Relaxed surfaces of TaNb8Te (P21/c)

Miller indices refer to the conventional cell with roughly a = 26.5 Å, b = 4.5 Å, c = 6.7 Å, beta = 90.3°. A slab's termination, or an adsorbate's site, needn't be the most stable one. Unless it was free, the lattice is the bulk crystal's, which may come from another functional.

A (100) slab with F added as an adsorbate (FNb64Ta8Te8), relaxed in r2SCAN with the first 44 atoms held:
81
Lattice="4.495 6.7429 0 -4.495 6.7429 0 0 0 38.2803" pbc="T T F"
Te 1.488 2.361 6.205
Te -3.735 5.732 6.205
Te 0.76 5.732 6.205
Te 1.488 9.103 6.205
Nb -1.06 2.361 8.353
Nb 1.123 4.047 8.392
Nb -1.188 5.733 8.353
Nb 3.307 5.733 8.353
Nb -3.371 7.418 8.392
Nb 1.124 7.418 8.392
Nb -1.06 9.104 8.353
Nb 1.123 10.789 8.392
Nb 1.124 2.359 10.741
Nb -1.124 4.045 10.74
Nb -3.371 5.731 10.741
Nb 1.124 5.731 10.741
Nb -1.124 7.416 10.74
Nb 3.371 7.416 10.74
Nb 1.124 9.102 10.741
Nb -1.124 10.788 10.74
Nb -1.125 2.356 13.105
Nb 1.124 4.041 13.123
Nb -1.122 5.727 13.105
Nb 3.373 5.727 13.105
Nb -3.371 7.413 13.123
Nb 1.124 7.413 13.123
Nb -1.125 9.099 13.105
Nb 1.124 10.784 13.123
Nb 1.122 2.352 15.521
Nb -1.124 4.038 15.525
Nb -3.37 5.723 15.521
Nb 1.125 5.723 15.521
Nb -1.124 7.409 15.525
Nb 3.371 7.409 15.525
Nb 1.122 9.095 15.521
Nb -1.124 10.78 15.525
Ta -1.123 2.352 17.901
Ta 1.123 4.038 17.879
Ta -1.124 5.723 17.901
Ta 3.371 5.723 17.901
Ta -3.371 7.409 17.879
Ta 1.124 7.409 17.879
Ta -1.123 9.095 17.901
Ta 1.123 10.78 17.879
Nb 1.122 2.36 20.257
Nb -1.129 4.041 20.258
Nb -3.375 5.724 20.253
Nb 1.121 5.725 20.26
Nb -1.129 7.408 20.259
Nb 3.373 7.409 20.257
Nb 1.122 9.089 20.257
Nb -1.123 10.783 20.257
Nb -1.126 2.355 22.658
Nb 1.119 4.035 22.685
Nb -1.132 5.725 22.654
Nb 3.369 5.725 22.65
Nb -3.377 7.413 22.657
Nb 1.119 7.415 22.685
Nb -1.127 9.095 22.658
Nb 1.118 10.78 22.656
Nb 1.12 2.383 25.025
Nb -1.136 4.05 25.043
Nb 1.116 5.727 25.028
Nb -1.137 7.402 25.045
Nb 3.374 7.405 25.041
Nb 1.12 9.067 25.024
Nb -1.121 10.789 25.042
Nb -3.378 5.725 25.061
Nb -1.131 2.365 27.381
Nb -1.153 5.727 27.422
Nb 3.38 5.724 27.406
Nb -3.386 7.536 27.402
Nb -1.131 9.089 27.382
Nb 1.111 10.66 27.396
Nb 1.121 4.104 27.451
Nb 1.122 7.351 27.452
F -3.339 5.723 28.597
Te -0.77 3.997 29.605
Te -0.769 7.457 29.607
Te 3.051 7.454 29.592
Te -1.456 10.741 29.594
